Relaxed structures from a DFT study of the aqueous equilibrium [Al(C2H3O2)2(H2O)4]⁺ + C2H3O2⁻ ⇌ [Al(C2H3O2)3(H2O)3] + H2O; ligand, in any protonation state: acetate

They can include metastable forms and fragments. Learned potentials proposed many of the starting structures.

A dissolved species (1 Al, 6 C, 15 H and 9 O atoms, singlet), relaxed in B3LYP-D4 in a continuum of water:
31
pbc="F F F"
Al 0.016 0.47 -0.208
O -0.068 -1.298 0.433
C -0.79 -2.319 0.13
C -0.53 -3.57 0.926
O -1.663 -2.299 -0.768
H -0.714 -3.364 1.992
H -1.168 -4.397 0.592
H 0.531 -3.85 0.828
O 1.283 -0.076 -1.488
C 1.967 0.536 -2.391
C 2.92 -0.316 -3.186
O 1.866 1.764 -2.614
H 3.647 -0.778 -2.5
H 2.362 -1.134 -3.668
H 3.448 0.275 -3.944
O -1.248 1.051 1.063
C -1.186 1.365 2.309
C -2.5 1.656 2.983
O -0.109 1.426 2.948
H -3.121 0.746 2.961
H -3.039 2.432 2.418
H -2.355 1.978 4.022
O -1.41 0.137 -1.479
O 1.463 0.865 1.021
O 0.071 2.29 -0.884
H -2.207 0.684 -1.386
H -1.685 -0.833 -1.342
H 1.035 1.079 1.919
H 2.129 0.172 1.157
H 0.263 2.994 -0.243
H 0.791 2.312 -1.601

A dissolved species (1 Al, 6 C, 13 H and 8 O atoms, singlet), relaxed in B3LYP-D4 in a continuum of water:
28
pbc="F F F"
Al 0.348 -0.052 0.219
O -0.208 -0.94 -1.302
C -0.931 -1.988 -1.528
C -1.156 -2.327 -2.975
O -1.419 -2.688 -0.615
H -0.182 -2.48 -3.466
H -1.641 -1.474 -3.474
H -1.775 -3.226 -3.083
O -1.09 1.068 0.52
C -1.42 2.25 0.111
C -2.74 2.768 0.611
O -0.703 2.932 -0.651
H -2.73 2.779 1.712
H -3.54 2.078 0.3
H -2.944 3.775 0.228
O 2.09 -0.979 0.401
C 2.345 -0.282 1.439
C 3.627 -0.397 2.188
O 1.429 0.545 1.767
H 3.482 -0.138 3.245
H 4.049 -1.404 2.081
H 4.336 0.325 1.749
O -0.462 -1.389 1.36
O 1.226 1.277 -0.879
H -0.958 -2.028 0.745
H 0.581 2.058 -0.955
H -1.089 -1.07 2.03
H 1.474 1.005 -1.778

A dissolved species (1 Al, 6 C, 15 H and 9 O atoms, singlet), relaxed in B3LYP-D4 in a continuum of water:
31
pbc="F F F"
Al -0.357 0.083 0.337
O 1.491 -2.286 -0.98
C 1.647 -1.12 -1.412
C 2.676 -0.823 -2.47
O 0.961 -0.116 -0.994
H 3.406 -0.102 -2.069
H 3.194 -1.734 -2.793
H 2.185 -0.344 -3.332
O -1.694 -0.034 -0.984
C -2.981 0.014 -0.969
C -3.662 -0.139 -2.303
O -3.65 0.171 0.079
H -3.398 -1.119 -2.731
H -4.751 -0.056 -2.208
H -3.285 0.631 -2.994
O 0.962 0.175 1.68
C 1.669 1.135 2.163
C 2.679 0.749 3.211
O 1.546 2.329 1.8
H 3.379 0.014 2.784
H 3.232 1.624 3.574
H 2.161 0.258 4.049
O -0.322 2.004 0.098
O -1.701 0.344 1.71
O -0.415 -1.835 0.651
H 0.421 2.35 0.701
H -0.148 2.322 -0.802
H -2.608 0.277 1.256
H -1.692 -0.264 2.466
H 0.308 -2.229 0.05
H -1.249 -2.28 0.43

A dissolved species (1 Al, 6 C, 15 H and 9 O atoms, singlet), relaxed in B3LYP-D4 in a continuum of water:
31
pbc="F F F"
Al -0.301 0.121 0.353
O 0.901 -2.335 -1.455
C 1.313 -1.177 -1.703
C 2.303 -0.932 -2.81
O 0.933 -0.139 -1.044
H 3.211 -0.474 -2.388
H 2.562 -1.862 -3.329
H 1.876 -0.21 -3.524
O -1.696 0.131 -0.909
C -2.98 0.188 -0.827
C -3.728 0.105 -2.131
O -3.594 0.306 0.259
H -3.466 -0.837 -2.638
H -4.812 0.156 -1.974
H -3.404 0.928 -2.786
O 1.063 0.079 1.651
C 1.826 0.978 2.167
C 2.819 0.494 3.19
O 1.769 2.19 1.852
H 3.413 1.322 3.594
H 2.281 -0.016 4.005
H 3.484 -0.25 2.723
O -0.126 2.037 0.153
O -1.565 0.451 1.79
O -0.544 -1.796 0.58
H 0.642 2.317 0.759
H 0.067 2.36 -0.742
H -2.495 0.392 1.383
H -1.532 -0.129 2.568
H -0.208 -2.173 1.409
H -0.016 -2.225 -0.178

A dissolved species with 12 outer waters (1 Al, 6 C, 39 H and 21 O atoms, singlet), relaxed in B3LYP-D4 in a continuum of water:
67
pbc="F F F"
Al 0.791 1.425 -0.489
O 1.814 -1.126 -2.313
C 2.504 -0.078 -2.37
C 3.735 -0.019 -3.232
O 2.197 0.992 -1.727
H 4.555 0.47 -2.687
H 4.034 -1.019 -3.566
H 3.509 0.603 -4.114
O -0.383 1.608 -1.958
C -1.621 1.925 -2.075
C -2.234 1.746 -3.437
O -2.321 2.329 -1.113
H -2.467 0.674 -3.559
H -3.164 2.32 -3.533
H -1.521 2.023 -4.226
O 1.979 1.155 0.975
C 2.551 1.983 1.787
C 3.238 1.364 2.976
O 2.538 3.221 1.624
H 3.788 2.116 3.555
H 2.477 0.89 3.615
H 3.921 0.57 2.639
O 1.266 3.292 -0.633
O -0.552 1.942 0.748
O 0.263 -0.445 -0.393
H 1.787 3.505 0.199
H 1.829 3.549 -1.409
H -1.391 2.145 0.246
H -0.775 1.471 1.613
H 0.604 -0.939 0.406
H 0.742 -0.882 -1.169
O 1.554 -1.52 1.658
H 2.017 -0.66 1.594
H 2.187 -2.218 1.339
O -2.315 -3.699 0.665
H -2.455 -3.273 1.553
H -3.075 -4.288 0.545
O -4.066 0.32 -0.231
H -3.601 1.136 -0.514
H -3.449 -0.405 -0.53
O 2.821 3.534 -2.812
H 2.886 2.573 -2.642
H 3.713 3.88 -2.654
O -1.251 0.898 3.03
H -0.803 0.076 3.335
H -2.189 0.631 2.881
O -0.106 -1.515 3.754
H 0.341 -1.658 4.601
H 0.586 -1.607 3.049
O 3.039 -3.556 -1.973
H 2.449 -4.254 -2.296
H 2.587 -2.71 -2.202
O -2.637 -2.442 3.049
H -3.102 -1.597 2.854
H -1.739 -2.169 3.341
O 3.172 -3.484 0.761
H 3.148 -3.532 -0.229
H 4.107 -3.369 0.987
O -2.282 -1.529 -1.025
H -2.318 -2.331 -0.448
H -1.425 -1.108 -0.807
O -3.804 0.021 2.445
H -4.595 0.343 2.904
H -3.964 0.169 1.475
O -6.412 0.122 -1.672
H -7.128 0.212 -1.026
H -5.584 0.197 -1.139
